Relaxed surfaces of GdBaGe2Zn2 (P-3m1)

Miller indices refer to the conventional cell with roughly a = 4.3 Å, c = 9.0 Å. A slab's termination, or an adsorbate's site, needn't be the most stable one. Unless it was free, the lattice is the bulk crystal's, which may come from another functional.

A (0001) slab (2 Ba, 2 Gd, 4 Ge and 4 Zn atoms, net moment 14.6 μB), relaxed in r2SCAN with the first 4 atoms held:
12
Lattice="4.2722 0 0 -2.1361 3.6998 0 0 0 31.3897" pbc="T T F"
Ba 0 0 14.42
Ge 2.136 1.233 16.97
Zn 0 2.467 16.993
Gd 0 0 18.955
Zn 0 2.467 8.042
Ge 2.136 1.233 8.363
Gd 0 0 9.93
Zn 2.136 1.233 11.728
Ge 0 2.467 12.044
Ge 0 2.467 20.82
Zn 2.136 1.233 21.07
Ba 0 0 23.392

A (0001) slab (4 Ba, 4 Gd, 8 Ge and 8 Zn atoms, net moment 31.5 μB), relaxed in r2SCAN:
24
Lattice="4.2722 0 0 0 7.3997 0 0 0 33.9396" pbc="T T F"
Ba 0 7.253 8.139
Ge 2.136 1.225 10.379
Zn 0 2.492 10.407
Ge 0 4.941 10.582
Zn 2.136 6.14 10.585
Gd 0 0.028 12.442
Gd 2.136 3.671 12.413
Zn 2.136 1.228 14.42
Ge 0 2.465 14.424
Zn 0 4.935 14.372
Ge 2.136 6.168 14.427
Ba 2.136 3.708 16.958
Ba 0 7.391 16.981
Ge 2.136 1.235 19.515
Zn 0 2.472 19.52
Ge 0 4.932 19.513
Zn 2.136 6.164 19.568
Gd 0 0.029 21.527
Gd 2.136 3.672 21.497
Zn 0 4.96 23.354
Ge 2.136 6.159 23.358
Zn 2.136 1.207 23.532
Ge 0 2.475 23.56
Ba 2.136 3.847 25.801

A (01-12) slab (4 Ba, 4 Gd, 8 Ge and 8 Zn atoms, net moment 29.8 μB), relaxed in r2SCAN:
24
Lattice="4.2722 0 0 0 11.7054 0 0 0 25.7427" pbc="T T F"
Zn 2.136 6.007 8.169
Ba 0 3.254 8.387
Gd 2.136 9.296 8.636
Ge 0 11.281 8.576
Ge 0 7.094 8.74
Zn 2.136 0.578 9.312
Zn 0 8.757 10.705
Ge 2.136 2.349 11.036
Ba 2.136 5.854 11.376
Gd 0 0.02 11.59
Ge 2.136 9.285 11.874
Zn 0 3.113 12.028
Zn 2.136 10.932 13.714
Ge 0 4.76 13.869
Gd 2.136 2.319 14.153
Ba 0 8.191 14.367
Ge 0 11.696 14.707
Zn 2.136 5.287 15.038
Zn 0 1.761 16.43
Ge 2.136 6.95 17.002
Gd 0 4.749 17.107
Ge 2.136 2.764 17.166
Ba 2.136 10.79 17.355
Zn 0 8.037 17.573

A (01-13) slab (10 Ba, 10 Gd, 20 Ge and 20 Zn atoms, net moment 75.3 μB), relaxed in r2SCAN:
60
Lattice="8.5444 0 0 -2.1361 14.3339 0 0 0 27.5054" pbc="T T F"
Ba -0.008 2.166 8.039
Ge 6.404 13.325 8.743
Ge 2.14 13.185 8.883
Gd -0.033 11.385 9.16
Gd 4.304 11.352 9.183
Zn 4.269 8.072 9.27
Zn 0.007 8.24 9.294
Zn 6.361 0.046 9.376
Zn 2.183 0.054 9.375
Ge 2.153 9.253 9.737
Ge 6.393 9.248 9.755
Ba 2.139 5.598 10.037
Ba 6.41 5.61 10.047
Ge 2.136 2.148 10.67
Ge 6.408 2.145 10.67
Zn 2.122 11.395 11.208
Zn 6.421 11.326 11.307
Zn 4.274 3.124 11.393
Zn -0.002 3.161 11.365
Gd 4.271 0.065 11.64
Gd -0.001 0.054 11.654
Ge 4.275 12.052 12.348
Ge -0.003 12.075 12.357
Ba 4.26 8.61 12.49
Ba 0.01 8.644 12.561
Ge -0.002 5.112 12.831
Ge 4.275 5.098 12.825
Zn 2.136 6.006 13.659
Zn 6.409 6.017 13.67
Gd 2.136 2.865 13.753
Gd 6.408 2.865 13.753
Zn 4.271 14.046 13.835
Zn 0 14.058 13.847
Ge -0.003 0.632 14.681
Ge 4.274 0.618 14.674
Ba 2.126 11.42 14.944
Ba 6.421 11.454 15.015
Ge 2.139 7.989 15.148
Ge 6.405 8.012 15.157
Gd 0.001 5.665 15.866
Gd 4.273 5.676 15.851
Zn -0.002 2.606 16.113
Zn 4.274 2.569 16.14
Zn 4.259 8.738 16.198
Zn 0.015 8.669 16.297
Ge 2.136 3.582 16.836
Ge 6.409 3.585 16.836
Ba 2.133 0.132 17.469
Ba 6.407 0.12 17.459
Ge -0.017 10.811 17.768
Ge 4.288 10.816 17.75
Zn 2.089 5.676 18.131
Zn 6.456 5.684 18.129
Zn 2.129 11.824 18.212
Zn 6.412 11.992 18.235
Gd 2.169 8.678 18.345
Gd 6.377 8.712 18.322
Ge -0.004 6.879 18.622
Ge 4.277 6.739 18.762
Ba 4.28 3.564 19.466

A (10-12) slab (4 Ba, 4 Gd, 8 Ge and 8 Zn atoms, net moment 30.4 μB), relaxed in r2SCAN:
24
Lattice="4.2722 0 0 0 11.7054 0 0 0 25.7129" pbc="T T F"
Ge 2.136 0.946 8.05
Ba 0 3.609 8.225
Zn 0 7.376 8.497
Gd 2.136 9.539 8.743
Zn 0 0.105 8.818
Ge 2.136 6.351 9.144
Ge 0 10.081 10.812
Zn 2.136 4.728 11.008
Ba 2.136 1.199 11.386
Gd 0 6.968 11.53
Zn 2.136 9.26 11.777
Ge 0 3.915 11.95
Ge 2.136 7.801 13.763
Zn 0 2.457 13.936
Gd 2.136 4.748 14.183
Ba 0 10.517 14.327
Zn 0 6.989 14.705
Ge 2.136 1.636 14.901
Ge 0 5.365 16.569
Zn 2.136 11.611 16.895
Gd 0 2.177 16.97
Zn 2.136 4.34 17.216
Ba 2.136 8.107 17.488
Ge 0 10.77 17.663
